Relaxed point defects in AgCuAl2S4 (I-4)

Each is one defect in a periodic cell, named by the atoms that it adds and removes. Nearby atoms may have rearranged, and its site needn't be the most stable one. Unless it was free, the lattice is the bulk crystal's, which may come from another functional.

One interstitial H atom (Ag6Al12Cu6HS24, charge +1), loosely relaxed in r2SCAN:
49
Lattice="2.7441 -8.2323 -5.2433 2.7441 8.2323 -5.2433 8.2323 -2.7441 5.2433" pbc="T T T"
Cu 5.518 -2.764 -7.858
Al 8.37 -0.129 -7.777
Cu 5 3.087 -7.43
S 4.216 -4.261 -6.632
S 6.813 -1.262 -6.625
S 4.24 1.152 -6.649
Al 5.617 -5.424 -5.346
Ag 2.806 -2.701 -5.256
Ag 2.825 2.759 -5.309
Ag 8.276 -2.769 -5.208
Al 5.555 -0.014 -5.221
S 4.432 -6.965 -4.014
S 6.775 1.297 -3.87
S 4.287 4.202 -3.855
S 6.732 -4.223 -3.827
S 12.211 -4.241 -3.829
S 4.286 -1.269 -3.849
S 9.777 -1.279 -3.845
H 3.853 -6.104 -3.124
Cu 8.277 -5.501 -2.619
Al 10.967 -2.775 -2.642
Al 5.499 -2.734 -2.637
Cu 2.749 0.019 -2.642
Cu 8.249 0.002 -2.618
Al 5.547 2.751 -2.647
S 9.542 -9.429 -1.39
S 6.973 -6.998 -1.38
S 4.042 -3.982 -1.384
S 9.528 -3.982 -1.39
S 1.485 -1.485 -1.39
S 6.96 -1.522 -1.41
S 4.093 1.505 -1.431
S 9.542 1.522 -1.4
S 6.975 3.977 -1.39
Al 8.255 -8.226 0.014
Ag 5.538 -5.46 0.01
Al 2.753 -2.733 0.004
Al 8.258 -2.725 -0.013
Ag 5.538 0.004 -0.012
Al 8.246 2.729 -0.008
Ag 10.86 5.419 -0.047
S 9.449 -6.851 1.358
S 7.014 -3.985 1.384
S 4.048 -1.487 1.371
S 9.509 -1.429 1.352
S 7.022 1.449 1.386
Al 8.217 -5.429 2.628
Al 8.264 -0.004 2.595
Cu 5.529 -2.744 2.651

One interstitial H atom (Ag12Al24Cu12HS48, charge -1), loosely relaxed in r2SCAN:
97
Lattice="-8.2323 -8.2323 -5.2433 8.2323 -8.2323 -5.2433 5.4882 -5.4882 10.4866" pbc="T T T"
Ag 0.089 -16.37 -10.404
S 1.662 -14.879 -9.189
Cu 0.083 -13.748 -7.933
S 1.296 -17.658 -6.669
S -4.193 -12.21 -6.623
S 1.286 -12.21 -6.62
Al 0.011 -16.459 -5.261
Ag 2.755 -13.719 -5.239
Al -0.007 -10.983 -5.247
Al 5.487 -10.952 -5.236
Ag -2.675 -8.291 -5.18
Ag 2.728 -8.216 -5.232
S 4.245 -17.756 -3.852
S 6.736 -9.66 -3.868
S 1.231 -15.18 -3.849
S -1.236 -12.267 -3.85
S 4.253 -12.236 -3.849
S -4.282 -9.715 -3.832
S 1.212 -9.686 -3.85
S -1.224 -6.756 -3.848
S 4.266 -6.769 -3.85
Al -5.506 -8.171 -2.687
Cu 2.763 -16.442 -2.601
Al 0.01 -13.716 -2.62
Al 5.467 -13.693 -2.605
Cu -2.761 -10.995 -2.611
Cu 8.227 -10.961 -2.616
Cu 2.744 -10.949 -2.612
Al -0.014 -8.228 -2.618
Al 5.504 -8.221 -2.62
Cu -2.742 -5.491 -2.584
Cu 2.752 -5.486 -2.612
S 4.04 -20.454 -1.388
S -1.464 -14.949 -1.412
S 4.037 -14.919 -1.352
S 1.469 -12.492 -1.398
S 6.936 -12.47 -1.38
S -1.481 -9.456 -1.394
S 4.06 -9.456 -1.384
S -4.045 -7.003 -1.392
S 1.462 -7.007 -1.402
S 6.976 -6.982 -1.414
S -1.468 -3.98 -1.359
Ag 5.506 -16.492 -0.008
Al 8.216 -13.73 -0.005
Ag -0.022 -11.003 -0.032
Ag 10.955 -10.954 -0.024
Al 2.736 -8.253 -0.005
Al -2.773 -8.232 -0.003
Ag 0.016 -5.505 0.002
Ag 5.493 -5.515 0
Al 2.736 -2.761 0.008
Al 2.757 -13.671 0.058
Ag 5.406 -11.058 0.081
S 1.52 -15.08 1.326
S 1.445 -9.495 1.331
S 3.985 -17.944 1.385
S 6.983 -14.994 1.405
S -1.524 -12.457 1.376
S 9.461 -12.436 1.37
S 7.012 -9.534 1.352
S 3.965 -6.963 1.386
S -1.568 -6.905 1.369
S 1.505 -4.044 1.406
S 3.823 -12.332 1.509
Cu -0.094 -13.903 2.534
Cu -0.047 -8.181 2.543
Al 2.748 -16.483 2.608
Al 8.223 -16.456 2.639
Cu 5.415 -13.657 2.567
Cu 10.961 -13.705 2.63
Al -2.745 -10.987 2.616
Al 8.23 -10.982 2.605
Cu 5.504 -8.254 2.596
Al 2.731 -5.514 2.624
Al 2.441 -10.848 2.916
S 4.214 -15.254 3.826
S 1.213 -12.546 3.818
S 6.772 -12.204 3.843
S 9.698 -9.762 3.834
S -1.302 -9.738 3.795
S 9.68 -15.215 3.869
S 4.236 -9.723 3.87
S 1.269 -6.732 3.851
S 4.178 -4.278 3.862
H 1.465 -9.961 4.036
Al 0.298 -10.849 4.994
Al 5.493 -10.959 5.232
Al 10.985 -10.984 5.233
Ag 8.187 -8.275 5.2
Al 5.482 -5.502 5.236
Ag 2.771 -8.185 5.318
S 1.255 -9.661 6.724
S 6.718 -9.699 6.652
S 4.276 -6.751 6.673
Al 5.463 -8.261 7.874
S 6.886 -7.052 9.129

One interstitial H atom (Ag12Al24Cu12HS48, atomic moments summing to 0.7 μB), relaxed in r2SCAN:
97
Lattice="-8.2323 -8.2323 -5.2433 8.2323 -8.2323 -5.2433 5.4882 -5.4882 10.4866" pbc="T T T"
S 1.557 -14.979 -9.12
Cu 0.032 -13.727 -7.881
S 1.286 -17.67 -6.645
S -4.208 -12.184 -6.632
S 1.27 -12.193 -6.619
Al 0.003 -16.448 -5.251
Ag -2.749 -13.713 -5.251
Al -5.501 -10.938 -5.263
Ag 2.739 -13.706 -5.24
Al -0.014 -10.966 -5.234
Al 5.492 -10.967 -5.238
Ag 2.737 -8.232 -5.223
S 4.239 -17.748 -3.853
S 1.222 -15.164 -3.85
S 4.266 -12.257 -3.853
S -4.266 -9.666 -3.862
S 6.723 -9.669 -3.862
S -1.231 -6.767 -3.85
S -1.244 -12.251 -3.848
S 1.22 -9.688 -3.84
S 4.251 -6.76 -3.846
Cu 2.74 -16.445 -2.618
Al -0.004 -13.705 -2.622
Al 5.504 -13.723 -2.632
Cu 2.75 -10.974 -2.622
Cu 8.226 -10.953 -2.62
Cu -2.744 -10.937 -2.631
Al -5.483 -8.203 -2.626
Al 0 -8.22 -2.613
Al 5.498 -8.215 -2.631
Cu -2.709 -5.511 -2.555
Cu 2.74 -5.465 -2.619
S 3.997 -20.456 -1.39
S -1.46 -14.936 -1.391
S 4.028 -14.932 -1.397
S 1.456 -12.482 -1.39
S 6.923 -12.455 -1.385
S -1.469 -9.434 -1.385
S 4.039 -9.443 -1.407
S -4.027 -7.004 -1.36
S 1.45 -6.974 -1.391
S 6.95 -6.984 -1.397
S -1.435 -3.965 -1.367
Ag 5.505 -21.916 0.017
Ag -0.012 -16.451 0.003
Ag 5.432 -16.429 0.043
Al 2.749 -13.709 -0.001
Al 8.206 -13.657 0.021
Ag -0.069 -11.014 -0.026
Ag 5.462 -10.955 0.014
Ag 10.959 -10.958 -0.011
Al -2.731 -8.209 0.043
Al 2.754 -8.208 -0.032
Ag -0.039 -5.525 0.056
S 1.546 -9.583 1.291
S 3.967 -17.932 1.406
S 1.514 -14.998 1.385
S 7.018 -15.005 1.388
S -1.556 -12.451 1.397
S 3.978 -12.438 1.397
S 9.461 -12.407 1.406
S 7.009 -9.506 1.381
S 3.958 -6.935 1.391
S 1.501 -3.993 1.362
S -1.493 -6.991 1.469
Al 2.741 -16.455 2.619
Cu -0.015 -13.725 2.61
Cu 5.498 -13.718 2.619
Cu 10.975 -13.743 2.596
Al -2.796 -10.994 2.613
Al 2.746 -10.976 2.631
Al 8.232 -10.952 2.632
Cu 5.504 -8.204 2.6
Al 2.767 -5.412 2.582
Al 8.226 -16.448 2.662
Cu 0.39 -8.542 3.016
S 4.202 -15.227 3.848
S 1.281 -12.224 3.834
S 4.251 -9.747 3.823
S 4.214 -4.22 3.844
S 9.691 -15.218 3.87
S 6.787 -12.206 3.855
S -1.385 -9.766 3.897
S 9.687 -9.724 3.861
S 1.306 -6.567 3.854
H 1.308 -9.359 4.058
Ag 2.75 -13.709 5.24
Al 5.498 -10.98 5.243
Al 10.965 -10.968 5.245
Al 0.062 -10.91 5.216
Ag 2.621 -8.337 5.161
Al 5.455 -5.496 5.232
S 6.708 -9.681 6.633
S 4.194 -6.829 6.563
S 1.228 -9.724 6.767
Al 5.465 -8.222 7.845
S 6.916 -6.985 9.075
